Relaxed surfaces of CaZn3Fe8O16 (C2)

Miller indices refer to the conventional cell with roughly a = 19.1 Å, b = 8.5 Å, c = 8.5 Å, beta = 116.9°. A slab's termination, or an adsorbate's site, needn't be the most stable one. Unless it was free, the lattice is the bulk crystal's, which may come from another functional.

A (100) slab (4 Ca, 32 Fe, 64 O and 12 Zn atoms, net moment 120 μB), relaxed in r2SCAN+U:
112
Lattice="8.5177 0 0 0 8.5113 0 0 0 32.0537" pbc="T T F"
Zn 2.732 0.987 8.331
Ca 3.241 5.387 8.269
O 2.943 2.999 8.379
O 5.471 1.129 8.59
O 1.003 5.313 8.62
O 3.375 7.741 8.592
O 0.872 1.31 8.736
O 5.354 5.786 8.737
O 7.4 7.765 8.708
Fe 7.385 1.219 8.801
O 7.601 3.173 8.753
Fe 1.021 3.419 8.79
Fe 5.423 7.689 8.807
Fe 8.492 6.53 9.588
Zn 4.391 2.38 9.668
O 3.282 5.592 10.606
O 3.043 1.123 10.718
O 0.975 3.277 10.741
Fe 7.439 3.419 10.684
Fe 5.296 5.525 10.65
Fe 3.145 7.554 10.664
Fe 1.016 1.23 10.766
O 7.522 1.346 10.77
O 5.449 3.509 10.794
O 7.422 5.456 10.8
O 5.197 7.566 10.756
O 1.087 7.659 10.765
Zn 2.173 4.486 11.775
Zn 6.382 0.162 11.852
O 3.331 3.244 12.742
O 3.054 7.703 12.686
O 1.099 1.199 12.795
Fe 3.218 1.24 12.762
Fe 5.312 3.402 12.842
O 7.411 3.46 12.754
O 5.414 5.424 12.762
Fe 7.436 5.517 12.839
O 5.215 1.348 12.865
O 0.986 5.587 12.95
O 7.556 7.516 12.899
Fe 1.063 7.604 12.865
Fe 8.467 2.334 13.871
Zn 4.217 6.596 13.874
O 3.292 1.144 14.747
O 7.342 1.136 14.793
O 5.422 3.244 14.839
O 7.513 5.616 14.848
Fe 5.273 1.233 14.886
O 0.928 7.591 14.886
Ca 3.165 3.372 14.986
Fe 1.024 5.555 15.001
Fe 7.411 7.62 14.955
O 5.396 7.729 15.021
O 0.878 3.475 15.083
O 3.02 5.614 15.1
Zn 2.134 0.202 16.02
Zn 6.393 4.503 16.034
O 5.136 1.23 16.971
O 1.137 5.487 17.033
O 7.279 7.602 16.954
Ca 7.424 1.333 17.068
Fe 3.152 5.597 17.099
Fe 5.283 7.661 17.053
O 1.164 1.461 17.215
Fe 1.014 3.472 17.168
O 5.187 5.625 17.168
O 3.254 7.601 17.206
O 3.083 3.569 17.26
O 7.551 3.561 17.307
Fe 4.208 2.372 18.183
Zn 8.476 6.62 18.179
O 5.244 7.629 19.104
Fe 1.053 1.303 19.212
O 0.956 3.357 19.189
Fe 5.322 5.613 19.189
O 3.297 5.701 19.155
Fe 3.178 7.699 19.215
O 3.152 1.245 19.3
O 7.59 1.461 19.312
O 5.357 3.506 19.259
Fe 7.477 3.465 19.291
O 1.155 7.793 19.291
O 7.313 5.513 19.367
Zn 2.123 4.543 20.201
Zn 6.432 0.219 20.279
O 1.19 1.196 21.26
O 5.234 1.428 21.313
O 3.263 3.359 21.283
Fe 5.275 3.475 21.288
O 7.302 3.582 21.336
O 5.345 5.558 21.289
O 0.938 5.65 21.298
O 3.163 7.76 21.253
Fe 3.181 1.286 21.37
Fe 7.404 5.662 21.39
O 7.541 7.625 21.448
Fe 1.037 7.692 21.404
Zn 0.132 2.325 22.385
Fe 4.233 6.687 22.466
Fe 1.164 5.528 23.246
Fe 5.28 1.286 23.263
O 3.342 1.532 23.301
O 5.131 3.395 23.318
Fe 3.126 3.486 23.253
O 3.141 5.451 23.345
O 1.096 7.43 23.317
O 5.262 7.904 23.434
O 1.212 3.576 23.464
O 7.634 5.475 23.462
O 7.202 1.707 23.674
Zn 6.991 3.718 23.723
Ca 7.5 7.829 23.784

A (100) slab (4 Ca, 32 Fe, 64 O and 12 Zn atoms, net moment 116 μB), relaxed in r2SCAN+U with the first 56 atoms held:
112
Lattice="8.5177 0 0 0 8.5113 0 0 0 31.1363" pbc="T T F"
Zn 6.419 0.18 11.769
Zn 2.15 4.435 11.769
O 7.442 3.441 12.729
O 3.06 7.723 12.741
O 1.099 1.209 12.766
Fe 3.211 1.251 12.803
O 3.341 3.246 12.758
Fe 5.325 3.363 12.81
O 5.45 5.405 12.774
O 5.238 1.324 12.854
Fe 7.469 5.503 12.852
O 0.996 5.584 12.944
O 7.559 7.515 12.876
Fe 1.066 7.622 12.859
Fe 8.493 2.328 13.87
Zn 4.234 6.59 13.879
O 7.365 1.13 14.787
O 3.314 1.161 14.776
O 5.454 3.236 14.819
O 7.534 5.613 14.846
Fe 5.299 1.231 14.881
O 0.938 7.598 14.882
Fe 7.422 7.618 14.938
Ca 3.204 3.39 14.997
Fe 1.049 5.559 15
O 5.412 7.725 15.023
O 0.909 3.475 15.077
O 3.037 5.623 15.11
Zn 2.148 0.206 16.027
Zn 6.407 4.499 16.026
O 7.296 7.593 16.944
O 5.168 1.23 16.977
O 1.153 5.491 17.031
Ca 7.463 1.316 17.056
Fe 3.163 5.598 17.116
Fe 5.307 7.657 17.054
O 1.196 1.469 17.235
Fe 1.04 3.474 17.173
O 5.196 5.618 17.172
O 3.275 7.604 17.208
O 7.572 3.544 17.278
O 3.106 3.575 17.267
Fe 4.234 2.377 18.184
Zn 8.492 6.626 18.175
O 5.255 7.632 19.109
Fe 1.066 1.342 19.244
O 0.98 3.381 19.2
Fe 5.325 5.594 19.195
O 3.3 5.701 19.178
Fe 3.21 7.713 19.201
O 3.184 1.264 19.325
O 7.599 1.459 19.296
O 5.358 3.496 19.288
Fe 7.469 3.454 19.251
O 7.319 5.493 19.313
O 1.191 7.811 19.279
O 5.327 5.841 8.109
Zn 2.68 0.956 8.305
Zn 6.614 4.642 8.251
Ca 3.125 5.429 8.271
O 0.814 1.362 8.42
O 2.985 2.995 8.391
O 5.515 1.114 8.461
O 0.864 5.256 8.471
O 7.556 3.176 8.63
O 3.367 7.733 8.566
Fe 7.426 1.111 8.719
Fe 5.383 7.707 8.732
O 7.399 7.684 8.706
Fe 1.078 3.343 8.755
Fe 0.04 6.516 9.623
Zn 4.402 2.271 9.688
O 3.266 5.577 10.544
O 3.095 1.091 10.699
Fe 1.06 1.216 10.704
O 7.537 1.332 10.655
O 0.949 3.337 10.669
O 7.39 5.404 10.693
Fe 5.258 5.515 10.742
Fe 3.177 7.552 10.709
O 5.207 7.594 10.656
Fe 7.47 3.343 10.76
O 5.5 3.41 10.754
O 1.147 7.563 10.755
Zn 2.162 4.521 20.204
Zn 6.447 0.229 20.304
O 0.994 5.668 21.234
O 1.175 1.221 21.305
O 5.232 1.42 21.337
O 3.307 3.356 21.265
Fe 5.351 3.468 21.343
O 7.328 3.573 21.271
O 5.376 5.563 21.302
Fe 1.036 7.715 21.342
O 3.167 7.781 21.258
Fe 3.174 1.312 21.368
Fe 7.465 5.601 21.363
O 7.578 7.587 21.411
Fe 4.234 6.684 22.426
Zn 8.466 2.427 22.506
Fe 3.202 3.474 23.238
Fe 1.172 5.498 23.202
Fe 5.37 1.298 23.292
O 3.304 1.638 23.337
O 5.031 3.389 23.304
O 3.098 5.377 23.316
O 7.899 5.474 23.334
O 1.197 7.298 23.303
O 1.335 3.607 23.353
O 5.204 7.884 23.434
O 7.208 1.403 23.545
Ca 7.49 7.71 23.761

A (10-1) slab (6 Ca, 48 Fe, 96 O and 18 Zn atoms, net moment 180 μB), relaxed in r2SCAN+U with the first 60 atoms held:
168
Lattice="8.5177 0 0 0 17.0336 0 0 0 27.8051" pbc="T T F"
Zn 6.407 4.213 11.747
Zn 2.16 8.472 11.765
Zn 6.407 12.731 11.784
Zn 2.15 16.989 11.765
O 3.106 5.444 12.684
O 7.572 5.454 12.715
O 7.319 9.434 12.743
O 5.45 15.973 12.724
O 7.442 0.905 12.77
Fe 5.325 0.985 12.849
Ca 3.204 3.173 12.845
O 0.909 3.253 12.761
Fe 1.04 5.349 12.784
Fe 7.469 7.426 12.826
O 5.358 7.464 12.784
Fe 5.325 9.55 12.846
O 1.153 11.716 12.766
Fe 7.469 15.894 12.822
O 0.98 7.375 12.898
Fe 3.163 11.63 12.872
O 5.196 11.574 12.891
O 3.037 13.635 12.918
Fe 1.049 13.746 12.855
O 7.534 13.899 12.91
O 0.996 15.801 12.902
O 3.341 0.931 12.965
O 5.454 2.993 12.997
O 3.3 9.566 12.953
Fe 8.493 2.034 13.895
Fe 4.234 6.348 13.892
Zn 8.492 10.56 13.888
Zn 4.234 14.856 13.898
O 1.196 5.39 14.789
O 7.599 7.451 14.821
O 7.559 15.849 14.833
O 5.238 1.007 14.888
Ca 7.463 5.209 14.941
Fe 1.066 7.397 14.937
O 5.255 9.615 14.884
O 3.275 11.516 14.876
Fe 5.307 11.67 14.931
O 7.296 11.781 14.868
O 0.938 13.842 14.895
Fe 7.422 13.786 14.914
Fe 1.066 15.865 14.941
O 1.099 0.918 15.002
Fe 3.211 0.956 14.961
Fe 5.299 3.033 15.003
O 5.168 5.129 15.025
O 3.184 7.477 15.016
Fe 3.21 9.522 14.965
O 5.412 13.7 15.021
O 3.06 15.982 15.043
O 3.314 2.928 15.072
O 7.365 2.938 15.103
O 1.191 9.443 15.062
Zn 2.148 4.169 16.04
Zn 6.409 8.427 16.021
Zn 2.148 12.685 16.002
Zn 6.419 16.944 16.021
Zn 6.426 0.062 8.23
Zn 6.751 8.069 8.338
Ca 7.511 11.788 8.326
O 3.066 0.921 8.437
O 7.263 14.038 8.444
O 3.475 14.173 8.366
O 7.694 1.242 8.504
O 5.528 3.238 8.506
O 7.295 5.247 8.535
O 1.234 7.545 8.547
O 7.734 9.535 8.54
O 5.209 7.202 8.591
O 3.206 9.367 8.615
O 5.185 15.939 8.638
Fe 1.194 1.068 8.735
O 0.897 3.032 8.696
Fe 7.479 3.315 8.68
Fe 5.322 5.141 8.718
O 3.386 5.464 8.662
Fe 3.137 7.406 8.686
O 5.237 11.877 8.678
Fe 5.347 13.807 8.681
Fe 3.114 16.006 8.661
O 1.125 16.091 8.705
Fe 1.238 9.511 8.794
O 1.14 11.413 8.788
Zn 4.218 2.138 9.463
Zn 0.081 6.313 9.544
Fe 4.229 10.613 9.6
Fe 8.473 14.892 9.585
O 7.538 3.074 10.635
Fe 1.086 3.213 10.636
O 3.072 3.282 10.609
Fe 3.158 5.264 10.606
O 3.308 7.344 10.646
Ca 3.138 13.713 10.564
O 5.401 13.983 10.637
O 3.329 15.987 10.616
O 0.988 1.157 10.705
O 5.218 5.351 10.689
O 7.295 7.535 10.676
O 5.375 9.447 10.731
O 0.927 9.559 10.737
Fe 7.441 9.599 10.732
O 7.509 11.524 10.678
Fe 1.004 11.629 10.707
Fe 5.286 15.949 10.74
O 7.42 16.088 10.72
O 5.483 0.978 10.763
Fe 7.483 1.088 10.781
O 1.162 5.222 10.769
Fe 5.298 7.371 10.762
O 0.874 13.684 10.772
O 3.085 11.474 10.857
O 3.097 0.883 17.014
Fe 5.248 5.2 17.035
O 1.177 7.381 16.977
O 3.181 9.387 17.03
O 5.166 11.753 17.038
O 7.317 13.876 16.975
O 1.12 15.956 17.02
Fe 1.126 0.98 17.134
O 7.572 1.035 17.134
O 0.953 3.033 17.096
Fe 7.449 3.035 17.071
O 5.431 3.174 17.056
O 3.266 5.318 17.146
O 5.246 7.219 17.06
Fe 3.173 7.364 17.125
Fe 1.088 9.417 17.117
Ca 7.447 11.584 17.082
Fe 5.226 13.77 17.061
O 3.255 13.88 17.148
O 5.234 15.808 17.065
O 7.605 9.376 17.171
O 1.162 11.447 17.166
Fe 3.197 15.89 17.159
O 7.263 5.051 17.293
Fe 8.492 14.887 18.102
Fe 4.187 10.549 18.22
Zn 4.232 1.971 18.293
Zn 0.037 6.365 18.306
Fe 5.318 7.462 19.023
Fe 5.381 16.004 19.017
Fe 7.497 0.898 19.096
O 0.934 1.16 19.07
Fe 1.201 3.126 19.066
Fe 3.08 5.236 19.109
O 3.371 7.206 19.063
Fe 7.467 9.335 19.117
O 5.428 9.408 19.06
O 0.915 9.505 19.074
Fe 1.151 11.441 19.101
O 3.488 15.893 19.086
O 5.574 0.892 19.234
O 3.107 3.27 19.223
O 5.134 5.406 19.236
O 5.478 13.941 19.203
O 7.416 15.995 19.16
O 7.661 2.944 19.262
O 1.164 5.085 19.273
O 7.241 7.424 19.337
O 3.027 11.519 19.329
O 0.634 13.516 19.268
Zn 6.562 4.348 19.415
O 7.655 11.306 19.48
Ca 3.087 13.769 19.469
Zn 7.091 13.089 19.62
